Relaxed structures from a DFT study of one Cr atom on free-standing monolayer 1H-WS2 with two neighbouring empty S columns

They can include metastable forms and reference structures, such as a clean host or a free molecule. Learned potentials proposed many of the starting structures, and made any amorphous part.

A slab (CrS50W27, net moment 2 μB), relaxed in r2SCAN+rVV10:
78
Lattice="14.2655 8.2362 0 -14.2655 8.2362 0 0 0 17" pbc="T T F"
S 2.164 1.251 6.741
S -2.337 4.027 6.705
S 0.745 3.971 6.742
S -5.543 4.118 6.708
S 3.92 4.059 6.739
S -0.794 6.832 6.728
S 2.359 6.815 6.73
S 5.543 6.843 6.726
S -10.425 6.874 6.723
S -7.166 6.873 6.719
S -3.957 6.857 6.718
S 8.755 6.877 6.716
S 12.022 6.958 6.658
S -8.782 9.603 6.733
S -5.55 9.62 6.727
S -2.357 9.637 6.723
S 0.787 9.613 6.721
S 3.953 9.602 6.716
S 7.152 9.603 6.71
S 10.404 9.621 6.694
S -7.135 12.35 6.728
S -3.913 12.396 6.724
S 2.343 12.417 6.705
S 5.536 12.355 6.712
S -0.719 12.463 6.707
W -2.234 2.189 8.245
W 13.464 8.023 8.166
W 0.605 2.144 8.3
W -7.141 5.032 8.271
W -3.948 5.004 8.267
W -0.797 4.966 8.281
W 2.343 4.968 8.295
W 5.529 5.006 8.286
W 8.743 5.049 8.276
W -12.067 7.644 8.293
W -8.776 7.775 8.282
W -5.556 7.776 8.277
W -2.372 7.782 8.279
W 0.786 7.764 8.283
W 3.95 7.761 8.281
W 7.152 7.775 8.274
W 10.383 7.81 8.253
W -10.394 10.463 8.295
W -7.156 10.517 8.284
W 2.367 10.542 8.272
W 5.551 10.518 8.271
W 8.755 10.524 8.262
W -3.944 10.553 8.279
W -0.769 10.577 8.275
W 3.936 13.284 8.273
W -2.294 13.362 8.26
W 0.846 13.441 8.257
S -2.35 4.008 9.822
S -5.54 4.112 9.824
S 3.928 4.064 9.845
S -3.958 6.847 9.831
S -0.799 6.833 9.835
S 2.36 6.827 9.843
S -10.412 6.862 9.841
S -7.162 6.864 9.833
S 5.55 6.852 9.835
S 8.774 6.887 9.823
S 12.099 7.028 9.812
S -8.77 9.595 9.841
S -5.545 9.617 9.834
S -2.356 9.639 9.834
S 0.789 9.62 9.832
S 3.954 9.611 9.832
S 7.16 9.61 9.828
S 10.414 9.621 9.813
S -7.125 12.354 9.837
S -3.902 12.411 9.821
S 2.334 12.419 9.824
S 5.538 12.353 9.83
S -0.709 12.495 9.826
S 0.733 3.987 9.852
S -12.084 9.474 9.864
Cr 0.364 15.304 10.342

A slab (CrS50W27, net moment 2 μB), relaxed in r2SCAN+rVV10:
78
Lattice="14.2655 8.2362 0 -14.2655 8.2362 0 0 0 17" pbc="T T F"
S 2.165 1.251 6.741
S 0.74 4.007 6.723
S -5.547 4.112 6.72
S -2.341 4.058 6.704
S 3.925 4.067 6.732
S 7.127 4.12 6.727
S 2.368 6.831 6.718
S -10.455 6.897 6.741
S -7.185 6.873 6.728
S -3.974 6.86 6.715
S -0.799 6.854 6.711
S 5.555 6.857 6.726
S 8.778 6.886 6.722
S -8.79 9.603 6.737
S -5.568 9.617 6.725
S -2.374 9.63 6.709
S 0.795 9.614 6.707
S 3.959 9.618 6.717
S 7.166 9.614 6.722
S 10.434 9.619 6.706
S -3.933 12.381 6.714
S -0.732 12.437 6.692
S 2.318 12.437 6.704
S 5.519 12.37 6.726
S -2.231 15.169 6.656
W 0.777 13.445 8.244
W -0.587 15.885 8.166
W 0.587 2.201 8.294
W 3.865 2.241 8.294
W -2.203 2.25 8.256
W -7.15 5.036 8.281
W -3.953 5.017 8.271
W -0.794 5.004 8.273
W 2.345 4.986 8.281
W 5.529 5.018 8.283
W 8.744 5.049 8.274
W -12.106 7.69 8.3
W -8.792 7.782 8.293
W -5.57 7.777 8.279
W -2.382 7.786 8.27
W 0.787 7.773 8.27
W 3.955 7.774 8.276
W 7.166 7.782 8.278
W 10.424 7.806 8.258
W -7.166 10.523 8.285
W -3.957 10.544 8.273
W 5.552 10.529 8.278
W 8.775 10.519 8.274
W -0.775 10.557 8.261
W 2.359 10.553 8.266
W -2.311 13.324 8.252
W 3.902 13.301 8.28
S -2.345 4.05 9.823
S 0.736 4.026 9.841
S -5.54 4.111 9.831
S 3.925 4.082 9.84
S 7.136 4.127 9.836
S 2.363 6.84 9.832
S -7.173 6.868 9.841
S -3.966 6.857 9.831
S -0.799 6.858 9.829
S 5.555 6.863 9.833
S 8.796 6.889 9.82
S -8.782 9.608 9.844
S -5.557 9.618 9.833
S -2.364 9.634 9.826
S 0.791 9.62 9.823
S 3.95 9.623 9.83
S 7.169 9.614 9.833
S 10.465 9.613 9.825
S -3.915 12.392 9.822
S -0.727 12.445 9.812
S 2.295 12.435 9.821
S 5.517 12.366 9.834
S -2.132 15.2 9.811
S 2.165 1.273 9.864
S -10.446 6.879 9.851
Cr -0.838 0.896 10.344

A slab (CrS50W27), relaxed in r2SCAN+rVV10:
78
Lattice="14.2655 8.2362 0 -14.2655 8.2362 0 0 0 17" pbc="T T F"
S 0.739 4.039 6.946
S -2.33 4.127 6.91
S -3.966 6.869 6.948
S -2.354 9.609 6.941
S 0.825 9.584 6.947
S -3.924 12.348 6.938
S -0.686 12.383 6.918
S 2.381 12.375 6.935
S -2.28 15.113 6.863
S 3.94 4.036 6.976
S -5.537 4.1 6.962
S -10.409 6.847 6.976
S -0.777 6.848 6.958
S 2.396 6.818 6.958
S 5.583 6.831 6.976
S -7.168 6.856 6.964
S 8.796 6.874 6.981
S -12.07 9.431 7.01
S -8.776 9.585 6.984
S -5.559 9.604 6.96
S 3.992 9.583 6.961
S 7.183 9.59 6.975
S 10.417 9.614 6.971
S -7.119 12.339 6.972
S 5.555 12.333 6.965
Cr -0.543 15.563 8.267
W -2.31 2.344 8.54
W -7.132 5.022 8.523
W -3.951 5.034 8.502
W -0.793 5.01 8.519
W 2.362 4.977 8.513
W 5.547 4.991 8.53
W -12.032 7.589 8.544
W 3.983 7.748 8.524
W -8.768 7.755 8.534
W -5.56 7.771 8.517
W -2.367 7.779 8.51
W 0.814 7.755 8.514
W 7.186 7.759 8.536
W 10.423 7.802 8.521
W -10.388 10.442 8.541
W -7.148 10.504 8.528
W -3.94 10.521 8.507
W -0.75 10.523 8.496
W 2.395 10.511 8.512
W 5.575 10.501 8.528
W 8.772 10.514 8.535
W -5.496 13.263 8.519
W -2.283 13.272 8.457
W 3.952 13.253 8.524
W 0.878 13.355 8.484
W 0.689 2.224 8.559
W -0.91 0.788 9.873
S -0.692 12.402 10.038
S -2.132 15.125 10.016
S 0.773 4.039 10.089
S -5.529 4.118 10.076
S -2.371 4.117 10.095
S 3.934 4.054 10.079
S -10.401 6.831 10.099
S 2.388 6.819 10.076
S 5.576 6.831 10.085
S -7.154 6.855 10.084
S -3.959 6.865 10.07
S -0.782 6.857 10.074
S 8.814 6.86 10.077
S -12.086 9.423 10.138
S -8.765 9.583 10.088
S -5.54 9.606 10.075
S -2.345 9.619 10.065
S 0.813 9.594 10.068
S 3.977 9.588 10.082
S 7.179 9.593 10.093
S 10.415 9.601 10.125
S -7.107 12.341 10.081
S 5.555 12.336 10.085
S -3.882 12.366 10.052
S 2.356 12.38 10.08

A slab (CrS50W27, net moment 4 μB), relaxed in r2SCAN+rVV10:
78
Lattice="14.2655 8.2362 0 -14.2655 8.2362 0 0 0 17" pbc="T T F"
S 2.166 1.254 6.741
S -2.335 4.029 6.705
S 0.747 3.974 6.742
S -5.541 4.121 6.708
S 3.922 4.062 6.739
S 7.133 4.117 6.728
S -0.792 6.835 6.727
S 2.361 6.818 6.73
S 5.545 6.846 6.726
S -10.423 6.877 6.722
S -7.164 6.876 6.719
S -3.955 6.86 6.718
S 8.757 6.88 6.716
S 12.024 6.96 6.658
S -8.78 9.606 6.733
S -5.548 9.622 6.727
S -2.355 9.64 6.723
S 0.789 9.616 6.721
S 3.955 9.605 6.716
S 7.154 9.606 6.71
S 10.406 9.624 6.694
S -3.911 12.399 6.724
S 2.345 12.42 6.705
S 5.538 12.358 6.712
S -0.717 12.466 6.707
W -2.232 2.191 8.245
W 13.467 8.026 8.166
W 0.607 2.147 8.301
W -7.139 5.035 8.27
W -3.946 5.007 8.267
W -0.794 4.969 8.281
W 2.345 4.971 8.294
W 5.531 5.009 8.286
W 8.746 5.052 8.276
W -12.065 7.647 8.293
W -8.774 7.778 8.282
W -5.554 7.778 8.277
W -2.37 7.785 8.279
W 0.788 7.767 8.283
W 3.952 7.764 8.281
W 7.154 7.778 8.274
W 10.386 7.813 8.253
W -10.392 10.466 8.295
W -7.154 10.52 8.285
W 2.369 10.545 8.272
W 5.553 10.521 8.271
W 8.757 10.527 8.262
W -3.942 10.555 8.279
W -0.767 10.579 8.275
W 3.938 13.287 8.273
W -2.292 13.364 8.26
W 0.849 13.444 8.257
S -2.348 4.011 9.822
S -5.538 4.115 9.824
S 3.93 4.066 9.845
S -3.956 6.85 9.831
S -0.797 6.835 9.835
S 2.363 6.83 9.843
S -10.41 6.865 9.841
S -7.159 6.867 9.833
S 5.552 6.855 9.835
S 8.777 6.89 9.823
S 12.101 7.031 9.812
S -8.768 9.598 9.841
S -5.543 9.619 9.834
S -2.354 9.642 9.834
S 0.791 9.623 9.832
S 3.956 9.613 9.832
S 7.163 9.612 9.828
S 10.416 9.624 9.813
S -7.122 12.357 9.837
S -3.9 12.413 9.821
S 2.336 12.422 9.824
S 5.54 12.356 9.83
S -0.707 12.498 9.826
S 0.735 3.99 9.852
S -12.082 9.476 9.864
Cr 0.367 15.309 10.342
